Relaxed structures from a DFT study of a vacancy of C next to a vacancy of Si in SiC (F-43m); 3C polytype

They can include metastable forms, forms that only their symmetry keeps from distorting, and reference structures, such as a clean host or a free molecule. Many lattices were held, and may come from another functional. Learned potentials proposed many of the starting structures, and made any amorphous part.

A supercell with the defect (107 C and 107 Si atoms, charge +1, net moment 3 μB), relaxed in HSE06:
214
Lattice="0 13.0701 0 -13.0701 0 0 0 0 13.0701" pbc="T T T"
Si -8.713 0 -0.001
Si -10.89 2.177 0.002
Si -6.535 2.178 0
Si -2.173 2.173 0.007
Si -13.062 4.355 0.008
Si -8.718 4.358 0.004
Si -4.354 4.355 -0.001
Si -6.536 6.537 0.003
Si -2.177 6.535 0
Si -4.358 8.718 0.004
Si 0 8.713 -0.001
Si -10.892 10.892 0
Si -2.177 10.89 0.002
Si -13.067 13.068 0.002
Si -4.354 13.062 0.007
C -11.98 1.089 1.091
C -7.625 1.091 1.09
C -3.267 1.087 1.094
C -9.804 3.269 1.092
C -5.446 3.268 1.088
C -1.087 3.267 1.094
C -11.977 5.448 1.093
C -7.626 5.448 1.089
C -3.268 5.446 1.088
C -9.803 7.625 1.087
C -5.448 7.626 1.089
C -1.091 7.624 1.09
C -11.982 9.802 1.088
C -7.625 9.803 1.087
C -3.269 9.803 1.092
C -9.803 11.982 1.088
C -5.447 11.977 1.093
C -1.089 11.98 1.091
Si -10.892 0 2.178
Si -6.538 0.002 2.179
Si -13.068 2.177 2.18
Si -8.715 2.178 2.177
Si -4.356 2.179 2.177
Si -10.891 4.357 2.179
Si -6.536 4.358 2.173
Si -2.179 4.357 2.177
Si -8.716 6.538 2.174
Si -4.357 6.536 2.173
Si -0.002 6.537 2.179
Si -10.894 8.715 2.176
Si -6.538 8.716 2.174
Si -2.177 8.715 2.177
Si -8.715 10.894 2.176
Si -4.356 10.89 2.179
Si 0 10.892 2.178
Si -2.177 13.068 2.18
C -9.802 1.091 3.268
C -5.447 1.096 3.273
C -1.089 1.089 3.269
C -11.978 3.269 3.267
C -7.624 3.272 3.269
C -3.27 3.27 3.27
C -9.802 5.45 3.268
C -5.448 5.448 3.267
C -1.097 5.447 3.273
C -11.983 7.625 3.267
C -7.629 7.629 3.263
C -3.272 7.623 3.269
C -9.805 9.805 3.265
C -5.45 9.801 3.268
C -1.091 9.802 3.268
C -11.982 11.982 3.267
C -7.625 11.983 3.267
C -3.269 11.978 3.267
Si -8.721 4.354 4.349
Si -4.358 4.359 4.348
Si -6.542 6.543 4.337
Si -4.354 8.721 4.349
Si -8.715 0.001 4.355
Si 0 0 4.356
Si -10.893 2.178 4.355
Si -6.544 2.182 4.357
Si -2.178 2.178 4.356
Si -13.065 4.358 4.352
Si -10.895 6.538 4.353
Si -2.182 6.543 4.357
Si -8.718 8.718 4.352
Si -0.001 8.715 4.355
Si -10.894 10.894 4.355
Si -6.538 10.895 4.353
Si -2.177 10.893 4.355
Si -4.358 13.065 4.352
C -11.98 1.091 5.445
C -7.623 1.094 5.447
C -3.27 1.081 5.435
C -9.801 3.272 5.447
C -1.081 3.27 5.436
C -11.981 5.448 5.444
C -7.628 5.464 5.442
C -9.807 7.629 5.441
C -5.464 7.628 5.442
C -1.094 7.623 5.447
C -11.983 9.803 5.444
C -7.629 9.807 5.441
C -3.272 9.801 5.446
C -9.803 11.983 5.445
C -5.448 11.98 5.444
C -1.091 11.98 5.445
C -5.44 3.293 5.465
C -3.293 5.44 5.466
Si -10.891 0.002 6.533
Si -2.177 0 6.535
Si -8.713 2.182 6.527
Si -4.364 2.165 6.534
Si 0 2.178 6.535
Si -10.896 4.358 6.534
Si -6.572 4.361 6.496
Si -2.165 4.364 6.534
Si -13.067 6.537 6.533
Si -8.732 6.543 6.527
Si -4.363 6.573 6.498
Si -10.895 8.716 6.532
Si -6.543 8.733 6.527
Si -2.182 8.713 6.527
Si -8.716 10.895 6.532
Si -4.357 10.897 6.534
Si -0.002 10.891 6.533
Si -6.536 13.067 6.533
C -3.136 3.136 7.504
C -9.797 1.097 7.623
C -5.448 1.087 7.622
C -1.076 1.076 7.624
C -11.982 3.268 7.624
C -7.605 3.293 7.63
C -9.803 5.448 7.622
C -1.087 5.448 7.622
C -11.981 7.626 7.622
C -7.628 7.628 7.606
C -3.293 7.605 7.63
C -9.802 9.802 7.62
C -5.448 9.803 7.622
C -1.097 9.797 7.623
C -11.977 11.976 7.622
C -7.626 11.98 7.622
C -3.268 11.982 7.624
Si -4.354 0.001 8.715
Si -10.892 2.179 8.713
Si -6.535 2.166 8.706
Si -2.161 2.161 8.734
Si -8.721 4.359 8.711
Si 0 4.354 8.715
Si -10.896 6.536 8.712
Si -2.165 6.536 8.706
Si -6.57 6.572 8.706
Si -13.065 8.718 8.711
Si -8.721 8.721 8.715
Si -4.358 8.722 8.711
Si -10.89 10.891 8.713
Si -6.536 10.897 8.712
Si -2.179 10.892 8.713
Si -13.062 13.062 8.715
Si -8.718 13.066 8.712
C -11.976 1.087 9.803
C -7.635 1.081 9.8
C -3.262 1.081 9.808
C -9.8 3.27 9.8
C -1.082 3.262 9.808
C -11.982 5.446 9.801
C -7.604 5.44 9.777
C -9.801 7.623 9.798
C -5.44 7.605 9.777
C -1.081 7.634 9.8
C -11.978 9.803 9.801
C -7.624 9.801 9.798
C -3.269 9.8 9.8
C -9.804 11.978 9.801
C -5.446 11.982 9.802
C -1.087 11.976 9.803
C -5.566 3.136 9.934
C -3.136 5.566 9.934
Si -6.535 0 10.892
Si -13.063 2.173 10.897
Si -8.713 2.178 10.892
Si -4.336 2.162 10.908
Si -2.161 4.336 10.908
Si -10.892 4.357 10.891
Si -6.535 4.364 10.904
Si -8.712 6.543 10.887
Si -4.364 6.536 10.905
Si 0 6.535 10.892
Si -10.893 8.715 10.892
Si -6.544 8.713 10.887
Si -2.178 8.714 10.892
Si -13.068 10.89 10.893
Si -8.715 10.893 10.892
Si -4.356 10.893 10.891
Si -10.89 13.068 10.893
Si -2.173 13.063 10.897
C -9.801 1.089 11.981
C -5.445 1.076 11.994
C -1.086 1.086 11.984
C -11.976 3.267 11.983
C -7.635 3.27 11.989
C -3.262 3.262 11.989
C -9.797 5.447 11.973
C -5.448 5.448 11.983
C -1.076 5.445 11.994
C -11.98 7.624 11.979
C -7.623 7.622 11.976
C -3.27 7.634 11.989
C -9.802 9.802 11.979
C -5.447 9.797 11.974
C -1.089 9.801 11.981
C -11.98 11.979 11.981
C -7.625 11.98 11.979
C -3.267 11.976 11.983
Si -10.891 6.537 13.068
Si -8.715 8.715 13.069
Si -6.538 10.891 13.068

A supercell with the defect (107 C and 107 Si atoms, charge +1, net moment 1 μB), relaxed in HSE06:
214
Lattice="0 13.0701 0 -13.0701 0 0 0 0 13.0701" pbc="T T T"
Si -4.357 0.001 -0.001
Si 0 0 -0.001
Si -10.894 2.177 0.002
Si -6.538 2.174 0.004
Si -2.179 2.178 0
Si -8.717 4.354 0.004
Si -4.358 4.356 0.004
Si -10.891 6.535 -0.001
Si -6.536 6.534 0.004
Si -2.179 6.536 -0.001
Si -8.714 8.713 0.001
Si -4.356 8.713 0
Si -10.892 10.892 0
Si -6.538 10.889 0
Si -8.715 13.068 0.002
C -11.982 1.089 1.09
C -7.626 1.088 1.092
C -3.269 1.089 1.085
C -9.804 3.266 1.092
C -5.449 3.265 1.088
C -1.091 3.267 1.088
C -11.977 5.445 1.085
C -7.626 5.443 1.088
C -3.268 5.446 1.088
C -9.802 7.622 1.088
C -5.446 7.623 1.089
C -1.086 7.625 1.083
C -11.979 9.802 1.088
C -7.624 9.8 1.09
C -3.267 9.805 1.083
C -9.802 11.979 1.091
C -5.447 11.984 1.086
C -1.089 11.982 1.087
Si -10.892 0 2.178
Si -6.538 0 2.181
Si -2.177 0.003 2.175
Si -8.715 2.176 2.18
Si -4.358 2.174 2.173
Si -0.001 2.179 2.178
Si -10.891 4.354 2.181
Si -6.537 4.355 2.174
Si -2.178 4.358 2.178
Si -13.063 6.538 2.171
Si -8.714 6.533 2.177
Si -4.353 6.538 2.177
Si -10.889 8.715 2.177
Si -6.532 8.713 2.18
Si -2.171 8.72 2.169
Si -13.067 10.895 2.175
Si -8.713 10.89 2.179
Si -4.353 10.899 2.171
C -9.802 1.089 3.27
C -5.447 1.095 3.274
C -1.089 1.091 3.267
C -11.981 3.268 3.269
C -7.623 3.269 3.272
C -3.271 3.258 3.259
C -9.796 5.445 3.276
C -5.448 5.442 3.261
C -1.078 5.448 3.255
C -11.976 7.624 3.265
C -7.626 7.62 3.266
C -3.26 7.632 3.255
C -9.799 9.801 3.269
C -5.442 9.812 3.258
C -1.085 9.806 3.263
C -11.979 11.982 3.268
C -7.624 11.98 3.27
C -3.267 11.987 3.264
Si -4.365 4.357 4.342
Si -6.524 6.522 4.35
Si -2.165 6.558 4.339
Si -4.327 8.729 4.341
Si -2.171 10.901 4.35
Si -13.068 0.003 4.355
Si -4.356 0 4.357
Si -10.893 2.178 4.356
Si -6.544 2.179 4.361
Si -2.179 2.18 4.355
Si -8.711 4.348 4.362
Si -0.002 4.359 4.355
Si -10.892 6.535 4.358
Si -13.063 8.719 4.351
Si -8.71 8.712 4.358
Si -10.889 10.893 4.355
Si -6.532 10.89 4.356
Si -8.714 13.068 4.356
C -3.154 5.341 5.317
C -5.534 7.737 5.332
C -11.979 1.09 5.447
C -3.27 1.092 5.448
C -1.087 3.263 5.448
C -11.983 5.446 5.447
C -9.799 7.621 5.449
C -1.083 7.631 5.439
C -11.976 9.804 5.445
C -7.626 9.804 5.45
C -3.26 9.815 5.438
C -9.802 11.982 5.448
C -5.446 11.981 5.447
C -1.086 11.987 5.445
C -7.624 1.091 5.451
C -9.801 3.268 5.451
C -5.44 3.287 5.471
C -7.601 5.451 5.474
Si -10.891 0.001 6.535
Si -2.179 0 6.534
Si -13.068 2.177 6.536
Si -8.722 2.17 6.533
Si -4.359 2.17 6.536
Si -6.571 4.316 6.545
Si -10.897 4.356 6.536
Si -2.175 4.363 6.542
Si -8.72 6.533 6.537
Si -0.002 6.538 6.531
Si -10.892 8.712 6.535
Si -6.524 8.72 6.548
Si -2.165 8.731 6.512
Si -13.063 10.899 6.532
Si -8.714 10.893 6.537
Si -4.353 10.893 6.532
Si -6.536 13.066 6.536
C -9.803 1.09 7.628
C -5.449 1.088 7.627
C -1.098 1.097 7.624
C -11.982 3.267 7.626
C -7.63 3.261 7.644
C -3.297 3.289 7.618
C -9.803 5.443 7.627
C -1.091 5.445 7.624
C -11.983 7.623 7.623
C -7.601 7.596 7.619
C -9.796 9.794 7.625
C -5.448 9.808 7.628
C -1.078 9.815 7.622
C -11.977 11.985 7.625
C -7.626 11.981 7.627
C -3.269 11.981 7.624
C -3.153 7.753 7.729
Si -0.003 0.001 8.715
Si -10.897 2.176 8.715
Si -6.544 2.158 8.722
Si -2.185 2.181 8.721
Si -8.733 4.348 8.722
Si -4.372 4.321 8.749
Si 0 4.357 8.713
Si -10.897 6.534 8.713
Si -2.175 6.528 8.706
Si -8.71 8.708 8.722
Si -4.365 8.728 8.713
Si -0.002 8.714 8.711
Si -10.891 10.889 8.715
Si -6.537 10.896 8.715
Si -2.178 10.892 8.712
Si -8.717 13.066 8.716
Si -4.358 13.066 8.714
Si -6.57 6.523 8.752
C -11.984 1.089 9.804
C -7.631 1.083 9.808
C -3.273 1.092 9.802
C -9.808 3.262 9.808
C -5.467 3.261 9.809
C -1.095 3.27 9.8
C -11.982 5.444 9.803
C -7.63 5.426 9.808
C -3.297 5.452 9.781
C -9.801 7.619 9.802
C -5.44 7.599 9.783
C -1.087 7.622 9.807
C -11.981 9.8 9.802
C -7.623 9.798 9.801
C -3.271 9.811 9.812
C -9.804 11.978 9.804
C -5.449 11.982 9.805
C -1.091 11.982 9.802
Si -2.179 0 10.892
Si -8.72 2.173 10.897
Si -4.356 2.17 10.899
Si -0.002 2.177 10.893
Si -6.544 4.348 10.912
Si -2.185 4.349 10.889
Si -10.897 4.354 10.894
Si -13.068 6.534 10.893
Si -8.722 6.536 10.899
Si -4.359 6.534 10.9
Si -10.893 8.713 10.892
Si -6.544 8.709 10.89
Si -2.179 8.714 10.89
Si -8.715 10.89 10.893
Si -4.358 10.897 10.896
Si -0.001 10.892 10.891
Si -10.894 13.068 10.893
Si -6.538 13.066 10.895
C -9.806 1.086 11.984
C -5.451 1.089 11.981
C -1.092 1.09 11.98
C -11.984 3.266 11.981
C -7.631 3.261 11.986
C -3.273 3.268 11.978
C -9.803 5.441 11.98
C -5.449 5.443 11.982
C -1.098 5.445 11.974
C -11.979 7.623 11.98
C -7.624 7.619 11.979
C -3.27 7.622 11.978
C -9.802 9.8 11.98
C -5.447 9.795 11.975
C -1.089 9.802 11.979
C -11.982 11.98 11.981
C -7.626 11.978 11.982
C -3.269 11.984 11.981
Si -0.003 4.355 13.069
Si -13.068 8.715 13.067
Si -2.177 10.894 13.067
